Relaxed structures: FePt4Pd4

In FePt4Pd4, a fraction x of the Pt atoms was replaced by Cu. Every composition used one cell of 9 atoms with 4 of these sites, and the atoms and the lattice relaxed.

FePt4Pd4 (I4/mmm), spin-polarized, relaxed in r2SCAN (VASP):
{"group": "I4/mmm", "cell": {"a": 8.29, "c": 3.903}, "sites": [["Fe", "2a", 0, 0, 0], ["Pd", "8i", 0, 0.3292, 0], ["Pt", "8h", 0.1628, 0.1628, 0.5]]}

FeCuPt3Pd4 (Fmm2), spin-polarized, relaxed in PBEsol (VASP):
{"group": "Fmm2", "cell": {"a": 3.841, "b": 11.421, "c": 11.577}, "sites": [["Cu", "4a", 0, 0, 0.6672], ["Fe", "4a", 0, 0, 0.9966], ["Pd", "8c", 0, 0.1607, 0.1641], ["Pd", "8c", 0, 0.1649, 0.8338], ["Pt", "4a", 0, 0, 0.3345], ["Pt", "8c", 0, 0.1604, 0.5029]]}

FeCu3PtPd4 (Fmm2), spin-polarized, relaxed in PBEsol (VASP):
{"group": "Fmm2", "cell": {"a": 3.846, "b": 11.417, "c": 10.93}, "sites": [["Cu", "4a", 0, 0, 0.3354], ["Cu", "8c", 0, 0.1655, 0.498], ["Fe", "4a", 0, 0, 0.002], ["Pd", "8c", 0, 0.1609, 0.8429], ["Pd", "8c", 0, 0.1666, 0.1616], ["Pt", "4a", 0, 0, 0.6576]]}

FeCu4Pd4 (I4/mmm), spin-polarized, relaxed in PBEsol (VASP):
{"group": "I4/mmm", "cell": {"a": 7.792, "c": 3.828}, "sites": [["Cu", "8h", 0.163, 0.163, 0.5], ["Fe", "2a", 0, 0, 0], ["Pd", "8i", 0, 0.321, 0]]}
